Relaxed structures from a DFT study of the As vacancy at the Ga core of the 30° Shockley partial in GaAs (F-43m)

They can include metastable forms and reference structures, such as a clean host or a free molecule. Learned potentials proposed many of the starting structures, and made any amorphous part.

The defect in the dipole's cell (As287Ga288, charge -3), relaxed in r2SCAN:
575
Lattice="21.4436 -19.6645 0.9696 20.3312 19.6645 -0.8532 0 0 16.0337" pbc="T T T"
As 12.491 9.422 -0.386
Ga 28.735 10.24 -0.269
Ga 14.814 10.265 -0.282
As 14.826 12.743 -0.293
As 17.196 6.131 -0.2
Ga 19.517 6.941 -0.157
Ga 26.468 6.946 -0.184
As 19.493 9.396 -0.178
As 26.436 9.397 -0.197
Ga 21.811 10.214 -0.16
Ga 17.165 13.526 -0.179
As 21.924 2.852 -0.07
Ga 24.229 3.672 -0.083
As 24.162 6.125 -0.143
As 21.813 12.669 -0.133
Ga 24.127 13.492 -0.148
As 24.154 15.945 -0.077
As 17.216 15.985 -0.114
Ga 19.547 16.796 -0.051
Ga 15.16 0.393 0.036
Ga 22.053 0.399 0.046
As 12.895 -0.434 0.065
Ga 26.893 -2.852 0.224
Ga 12.956 -2.889 0.266
As 31.648 -3.577 0.382
Ga 10.735 -6.249 0.478
Ga 31.626 -6.053 0.474
As 10.719 -3.842 0.477
As 8.402 -6.993 0.61
Ga 6.128 -2.873 0.739
Ga 33.992 -2.746 0.779
As 6.198 -0.408 0.927
Ga 3.936 0.418 0.967
Ga 38.739 0.425 1.042
As 41.07 -0.402 1.053
As 4.214 2.874 1.209
As 34.107 -0.32 1.257
Ga 6.582 3.666 1.285
As 6.634 6.134 1.371
Ga 34.474 3.775 1.539
Ga 8.98 6.927 1.539
As 34.518 6.212 1.572
Ga 11.325 10.26 1.596
As 11.411 2.797 1.668
As 32.181 2.997 1.727
As 13.683 6.128 1.701
Ga 29.914 7.011 1.707
As 15.991 9.421 1.737
As 29.897 9.447 1.717
Ga 13.726 3.662 1.779
As 27.63 6.137 1.815
Ga 16.007 6.956 1.777
As 22.969 9.39 1.841
Ga 18.319 10.228 1.811
Ga 25.28 10.21 1.815
As 18.328 12.687 1.829
As 25.271 12.658 1.841
As 18.442 2.854 1.899
As 25.393 2.856 1.929
Ga 20.752 3.668 1.921
Ga 27.691 3.679 1.88
As 20.688 6.121 1.856
Ga 23.001 6.937 1.86
Ga 20.652 13.5 1.87
As 20.694 15.956 1.942
Ga 23.015 16.783 1.944
As 9.507 -0.61 1.959
As 30.023 -0.409 2.02
Ga 11.699 0.361 2.046
Ga 25.547 0.403 2.028
As 16.3 -0.416 2.076
As 23.243 -0.418 2.055
Ga 18.593 0.403 2.05
As 18.69 -16.79 2.209
Ga 21.011 -15.969 2.174
As 21.058 -3.683 2.183
Ga 16.408 -2.868 2.201
Ga 23.372 -2.87 2.186
As 21.094 -13.508 2.254
Ga 16.495 -12.665 2.322
Ga 23.417 -12.69 2.264
As 16.506 -10.214 2.342
As 23.448 -10.23 2.289
Ga 18.814 -9.402 2.292
Ga 25.774 -9.417 2.331
As 25.77 -6.959 2.301
As 18.797 -6.95 2.27
Ga 14.163 -6.147 2.343
Ga 21.109 -6.136 2.252
As 14.116 -3.697 2.276
As 28.06 -3.68 2.28
Ga 30.381 -2.821 2.316
Ga 28.096 -6.135 2.367
Ga 32.155 0.641 2.417
As 30.447 -10.257 2.468
Ga 11.887 -9.434 2.475
As 11.873 -7.001 2.487
As 32.791 -6.929 2.511
Ga 9.555 -2.964 2.466
Ga 7.246 -6.188 2.635
Ga 35.13 -6.126 2.7
As 7.254 -3.752 2.696
As 35.177 -3.668 2.76
Ga 37.531 -2.877 2.89
As 2.767 -0.414 2.946
Ga 7.516 0.384 2.928
Ga 0.473 0.418 2.983
As 37.746 -0.426 3.109
Ga 35.473 0.384 3.218
As 7.777 2.831 3.295
As 35.598 2.866 3.49
Ga 10.156 3.587 3.595
As 10.156 6.075 3.577
Ga 33.381 7.003 3.598
As 12.492 9.405 3.626
Ga 31.089 3.85 3.74
As 31.054 6.266 3.716
Ga 12.486 6.929 3.68
Ga 14.824 10.221 3.738
Ga 28.746 10.23 3.746
As 14.845 12.682 3.745
As 14.932 2.849 3.826
As 17.191 6.128 3.799
Ga 19.512 6.941 3.846
Ga 26.476 6.949 3.825
As 19.49 9.397 3.818
As 26.44 9.4 3.813
Ga 21.808 10.216 3.842
Ga 17.177 13.491 3.844
As 21.929 2.852 3.94
As 28.847 2.862 3.881
Ga 17.25 3.671 3.876
Ga 24.233 3.667 3.929
As 24.169 6.123 3.867
As 21.813 12.672 3.865
Ga 24.129 13.496 3.855
As 17.228 15.946 3.925
As 24.166 15.951 3.922
Ga 28.919 0.382 4.049
Ga 19.557 16.776 3.97
As 12.809 -0.439 4.109
As 19.783 -0.414 4.061
As 26.637 -0.424 4.089
Ga 15.101 0.397 4.057
Ga 22.084 0.4 4.055
As 22.158 -16.787 4.171
Ga 17.559 -15.965 4.24
Ga 24.497 -15.965 4.186
As 17.583 -3.686 4.207
As 24.539 -3.693 4.218
Ga 19.886 -2.867 4.178
As 17.634 -13.505 4.309
As 24.575 -13.505 4.269
Ga 19.944 -12.688 4.27
Ga 26.913 -12.697 4.334
As 19.966 -10.229 4.294
As 26.948 -10.231 4.348
Ga 22.282 -9.414 4.29
As 15.332 -6.957 4.338
As 22.27 -6.958 4.267
Ga 17.635 -6.137 4.276
Ga 24.59 -6.147 4.29
Ga 12.946 -2.888 4.279
Ga 26.858 -2.871 4.253
Ga 15.353 -9.405 4.359
Ga 29.283 -9.413 4.448
As 29.298 -6.938 4.396
As 31.655 -3.585 4.388
As 13.051 -10.228 4.46
Ga 10.704 -6.172 4.495
Ga 31.629 -6.068 4.481
As 10.666 -3.727 4.493
As 8.398 -6.992 4.623
Ga 6.153 -2.892 4.738
Ga 34.04 -2.841 4.786
As 6.277 -0.428 4.89
Ga 32.251 0.649 4.893
Ga 3.984 0.412 4.951
As 41.135 -0.425 5.113
Ga 38.852 0.413 5.165
As 4.218 2.87 5.213
As 34.377 -0.436 5.261
Ga 6.583 3.666 5.286
As 6.633 6.132 5.375
Ga 34.514 3.738 5.537
Ga 8.98 6.919 5.548
As 34.539 6.181 5.573
Ga 11.323 10.248 5.604
As 11.389 2.797 5.676
As 32.23 2.967 5.69
As 13.678 6.114 5.714
As 16.003 9.383 5.749
As 29.9 9.434 5.744
Ga 13.717 3.648 5.793
As 27.629 6.137 5.829
Ga 16.009 6.928 5.788
Ga 29.921 6.994 5.758
As 22.963 9.392 5.847
Ga 18.327 10.203 5.82
Ga 25.274 10.208 5.823
As 18.348 12.656 5.839
As 18.441 2.859 5.906
As 25.393 2.853 5.946
Ga 20.752 3.67 5.929
Ga 27.69 3.68 5.871
As 20.684 6.125 5.862
Ga 22.998 6.938 5.865
As 25.262 12.657 5.85
Ga 20.665 13.488 5.88
Ga 23.033 16.781 5.949
As 30.26 -0.354 6.012
Ga 18.605 0.406 6.044
As 20.72 15.943 5.95
As 16.315 -0.418 6.059
As 23.23 -0.421 6.094
Ga 11.585 0.364 6.084
Ga 25.528 0.4 6.096
As 18.696 -16.79 6.231
Ga 21.014 -15.966 6.193
As 21.052 -3.685 6.199
Ga 16.411 -2.871 6.202
Ga 23.365 -2.873 6.206
As 21.094 -13.507 6.267
Ga 16.506 -12.673 6.336
Ga 23.416 -12.687 6.276
As 23.448 -10.227 6.298
Ga 18.814 -9.407 6.305
Ga 25.775 -9.414 6.341
As 18.795 -6.954 6.284
As 25.776 -6.953 6.309
Ga 14.165 -6.154 6.347
Ga 21.105 -6.139 6.266
As 14.12 -3.703 6.279
As 28.079 -3.664 6.285
Ga 30.408 -2.796 6.322
As 16.507 -10.221 6.354
Ga 28.105 -6.126 6.374
As 30.445 -10.267 6.478
Ga 11.89 -9.449 6.479
As 11.875 -7.012 6.466
As 32.785 -6.943 6.522
Ga 7.237 -6.19 6.646
Ga 9.535 -2.968 6.556
Ga 35.132 -6.169 6.72
As 7.235 -3.755 6.722
As 35.178 -3.719 6.787
Ga 37.523 -2.898 6.915
As 2.817 -0.417 6.947
As 9.558 -0.598 6.996
Ga 0.531 0.414 7.012
Ga 7.374 0.396 6.955
As 37.706 -0.442 7.163
Ga 35.431 0.423 7.324
As 7.751 2.832 7.304
As 35.586 2.878 7.543
Ga 10.145 3.575 7.612
As 10.15 6.066 7.59
Ga 33.397 6.95 7.618
As 12.49 9.399 7.636
As 31.09 6.148 7.728
Ga 12.48 6.924 7.69
Ga 14.833 10.188 7.742
As 14.87 12.635 7.741
As 14.94 2.845 7.835
Ga 31.121 3.685 7.759
As 17.193 6.13 7.818
Ga 26.466 6.943 7.835
As 19.489 9.396 7.838
As 26.433 9.395 7.819
Ga 28.732 10.238 7.751
Ga 17.194 13.465 7.846
As 28.835 2.879 7.891
Ga 17.251 3.675 7.888
Ga 24.23 3.67 7.939
As 24.159 6.124 7.875
Ga 19.513 6.941 7.858
Ga 21.807 10.213 7.855
As 21.81 12.668 7.884
Ga 24.123 13.492 7.869
As 17.275 15.913 7.907
As 24.152 15.945 7.941
Ga 29.101 0.444 8.032
As 21.925 2.852 7.95
Ga 19.586 16.771 7.972
As 12.89 -0.435 8.08
As 19.76 -0.415 8.078
As 26.776 -0.406 8.088
Ga 15.156 0.393 8.051
Ga 22.061 0.399 8.079
As 22.163 -16.79 8.187
Ga 24.501 -15.967 8.196
As 17.573 -3.687 8.219
As 24.559 -3.681 8.227
Ga 19.876 -2.868 8.19
Ga 17.561 -15.981 8.272
As 17.633 -13.516 8.328
As 24.575 -13.508 8.277
Ga 19.942 -12.693 8.284
Ga 26.913 -12.704 8.343
As 19.969 -10.232 8.305
Ga 22.285 -9.412 8.301
As 15.322 -6.966 8.349
As 22.279 -6.954 8.277
Ga 17.626 -6.141 8.287
Ga 24.6 -6.137 8.3
Ga 12.953 -2.889 8.281
Ga 26.885 -2.858 8.263
As 26.944 -10.238 8.357
Ga 15.344 -9.419 8.371
As 29.286 -6.948 8.406
As 31.62 -3.614 8.401
As 13.046 -10.259 8.472
Ga 29.276 -9.419 8.455
Ga 10.73 -6.246 8.494
Ga 31.611 -6.084 8.488
As 10.715 -3.84 8.492
As 8.399 -6.994 8.627
Ga 6.125 -2.871 8.757
Ga 33.994 -2.885 8.778
As 6.195 -0.408 8.948
Ga 3.933 0.417 8.993
As 41.15 -0.429 9.125
As 34.131 -0.469 9.202
Ga 38.849 0.393 9.182
As 4.211 2.873 9.229
Ga 6.58 3.664 9.303
As 6.632 6.132 9.39
As 34.545 6.121 9.605
Ga 8.978 6.923 9.558
Ga 11.321 10.251 9.614
As 11.41 2.795 9.686
Ga 34.534 3.648 9.674
As 13.683 6.123 9.722
Ga 29.923 6.994 9.723
As 29.899 9.434 9.728
As 32.225 2.924 9.789
Ga 13.725 3.659 9.797
As 27.632 6.136 9.832
Ga 16.01 6.943 9.807
As 15.996 9.402 9.78
Ga 18.323 10.213 9.84
Ga 25.275 10.211 9.83
As 18.438 2.857 9.917
Ga 20.748 3.671 9.937
Ga 27.695 3.679 9.908
As 20.683 6.125 9.874
Ga 22.996 6.94 9.876
As 22.964 9.392 9.858
As 18.337 12.668 9.87
As 25.267 12.659 9.857
Ga 20.658 13.49 9.897
As 9.503 -0.607 9.962
As 25.399 2.854 9.95
As 20.704 15.943 9.979
Ga 23.021 16.778 9.971
As 16.294 -0.416 10.091
As 23.269 -0.415 10.086
As 30.195 -0.373 10.119
Ga 11.694 0.36 10.062
Ga 18.586 0.405 10.066
Ga 25.587 0.401 10.078
Ga 21.005 -15.976 10.212
As 21.059 -3.683 10.204
Ga 16.405 -2.868 10.217
Ga 23.374 -2.868 10.212
As 18.686 -16.811 10.263
As 21.093 -13.515 10.279
Ga 23.415 -12.691 10.286
As 23.449 -10.231 10.308
Ga 18.812 -9.412 10.313
As 18.797 -6.957 10.29
As 25.779 -6.952 10.32
Ga 21.108 -6.138 10.273
As 14.113 -3.698 10.291
As 28.085 -3.665 10.301
Ga 16.497 -12.69 10.356
As 16.506 -10.234 10.362
Ga 25.776 -9.411 10.35
Ga 14.16 -6.148 10.357
Ga 28.106 -6.121 10.387
Ga 30.419 -2.808 10.37
As 30.444 -10.262 10.485
Ga 11.885 -9.436 10.483
As 11.87 -7.001 10.498
As 32.791 -6.941 10.524
Ga 9.551 -2.958 10.48
Ga 7.241 -6.185 10.649
Ga 35.151 -6.217 10.7
As 35.241 -3.797 10.711
As 7.25 -3.75 10.713
Ga 32.385 0.607 10.654
Ga 37.583 -2.941 10.885
Ga 7.52 0.385 10.945
As 2.789 -0.42 10.988
Ga 0.499 0.409 11.051
As 37.691 -0.487 11.16
As 7.779 2.832 11.312
Ga 35.233 -0.319 11.42
Ga 37.806 3.61 11.446
As 35.561 2.597 11.622
Ga 10.158 3.588 11.613
As 10.158 6.078 11.595
Ga 33.389 7.003 11.591
As 12.492 9.41 11.646
As 31.065 6.252 11.728
Ga 12.487 6.933 11.699
As 14.932 2.849 11.844
Ga 31.101 3.831 11.758
As 17.191 6.128 11.829
Ga 26.472 6.953 11.838
As 19.491 9.395 11.849
As 26.438 9.403 11.825
Ga 14.822 10.23 11.774
Ga 28.744 10.233 11.752
As 14.841 12.693 11.785
As 28.855 2.873 11.907
Ga 17.249 3.671 11.899
Ga 24.229 3.672 11.943
As 24.165 6.126 11.88
Ga 19.512 6.941 11.869
Ga 21.809 10.215 11.865
As 21.815 12.669 11.893
Ga 17.175 13.495 11.877
Ga 24.13 13.493 11.877
As 24.168 15.947 11.949
As 21.926 2.854 11.953
As 17.218 15.944 11.971
Ga 19.544 16.774 11.994
As 12.806 -0.438 12.125
As 19.776 -0.414 12.073
As 26.735 -0.404 12.128
Ga 15.097 0.397 12.073
Ga 22.075 0.402 12.064
Ga 29.051 0.405 12.124
As 22.166 -16.791 12.201
Ga 24.502 -15.962 12.209
As 17.581 -3.685 12.223
As 24.559 -3.682 12.236
Ga 19.883 -2.866 12.194
As 17.615 -13.562 12.337
As 24.581 -13.5 12.29
Ga 19.924 -12.714 12.292
As 19.961 -10.246 12.313
Ga 22.278 -9.418 12.307
As 22.276 -6.958 12.285
Ga 17.634 -6.136 12.291
Ga 24.598 -6.139 12.308
Ga 12.944 -2.886 12.294
Ga 26.885 -2.857 12.274
Ga 26.919 -12.686 12.352
As 26.961 -10.215 12.365
Ga 15.351 -9.403 12.37
As 15.33 -6.955 12.351
As 29.333 -6.9 12.407
As 31.774 -3.487 12.381
As 13.05 -10.228 12.461
Ga 29.298 -9.384 12.463
Ga 10.701 -6.166 12.504
Ga 31.673 -5.99 12.485
As 10.664 -3.721 12.507
As 8.397 -6.99 12.633
Ga 34.223 -2.52 12.556
Ga 6.155 -2.893 12.76
As 6.293 -0.43 12.914
Ga 4.005 0.412 12.98
As 41.083 -0.425 13.146
Ga 38.763 0.382 13.221
As 4.229 2.873 13.232
Ga 32.819 0.629 13.291
Ga 6.591 3.673 13.304
As 6.641 6.141 13.392
Ga 34.523 3.813 13.526
As 34.54 6.24 13.577
Ga 8.986 6.934 13.563
Ga 11.329 10.28 13.616
As 11.391 2.798 13.693
As 32.24 3.016 13.719
As 13.68 6.119 13.732
As 29.897 9.447 13.748
Ga 13.719 3.651 13.811
As 27.625 6.147 13.839
Ga 16.007 6.942 13.816
Ga 29.915 7.011 13.753
As 15.998 9.403 13.784
Ga 18.325 10.214 13.848
Ga 25.277 10.208 13.84
As 18.442 2.857 13.924
Ga 20.752 3.67 13.945
Ga 27.682 3.692 13.887
As 20.687 6.124 13.881
Ga 23 6.939 13.882
As 22.967 9.391 13.866
As 18.34 12.668 13.874
As 25.267 12.656 13.869
Ga 20.66 13.493 13.904
As 25.388 2.857 13.955
As 20.706 15.947 13.977
Ga 23.025 16.781 13.971
As 16.312 -0.417 14.074
As 23.223 -0.419 14.093
As 30.457 -0.288 14.074
Ga 11.587 0.364 14.104
Ga 18.6 0.406 14.057
Ga 25.518 0.402 14.082
Ga 21.007 -15.967 14.214
As 21.055 -3.682 14.213
Ga 16.409 -2.87 14.217
Ga 23.368 -2.87 14.217
As 18.697 -16.813 14.26
As 21.094 -13.507 14.287
Ga 16.509 -12.65 14.34
Ga 23.417 -12.682 14.292
As 23.455 -10.221 14.314
Ga 18.818 -9.397 14.318
As 18.798 -6.946 14.298
As 25.796 -6.937 14.324
Ga 21.109 -6.135 14.28
As 14.118 -3.7 14.293
As 28.134 -3.635 14.293
Ga 30.476 -2.736 14.316
As 16.513 -10.203 14.366
Ga 25.784 -9.401 14.356
Ga 14.164 -6.149 14.36
Ga 28.13 -6.1 14.383
As 30.453 -10.247 14.493
Ga 11.886 -9.436 14.477
As 11.873 -7.002 14.473
As 32.788 -6.899 14.53
Ga 9.539 -2.967 14.576
Ga 7.241 -6.191 14.662
Ga 35.096 -6.018 14.694
As 7.24 -3.757 14.74
As 35.12 -3.517 14.724
Ga 37.47 -2.79 14.917
As 9.568 -0.6 15.034
As 2.812 -0.417 14.961
Ga 0.522 0.41 15.014
Ga 7.388 0.398 14.976
As 37.354 -0.326 15.101
Ga 34.835 0.581 15.066
As 7.757 2.836 15.321
As 35.554 2.94 15.54
Ga 10.15 3.583 15.628
As 10.155 6.077 15.604
Ga 33.378 7.003 15.608
Ga 31.095 3.752 15.741
As 31.072 6.2 15.732
Ga 12.484 6.94 15.704
As 14.942 2.845 15.852
As 28.827 2.885 15.894
Ga 17.253 3.674 15.905
Ga 29.055 0.435 15.965
As 19.754 -0.415 16.088
As 26.738 -0.402 16.067
As 22.174 -16.791 16.196
Ga 24.508 -15.963 16.21
As 17.573 -3.683 16.233
As 24.566 -3.679 16.235
Ga 19.877 -2.867 16.203
Ga 17.541 -15.962 16.268
As 17.628 -13.498 16.333
As 24.581 -13.503 16.292
Ga 19.939 -12.683 16.297
As 19.971 -10.224 16.318
Ga 22.288 -9.407 16.315
As 22.283 -6.95 16.29
Ga 17.628 -6.135 16.301
Ga 24.605 -6.135 16.311
Ga 26.918 -12.696 16.358
As 26.951 -10.229 16.372
Ga 15.345 -9.404 16.381
As 15.323 -6.955 16.363
As 29.299 -6.929 16.422
As 13.038 -10.218 16.478
Ga 29.284 -9.404 16.471
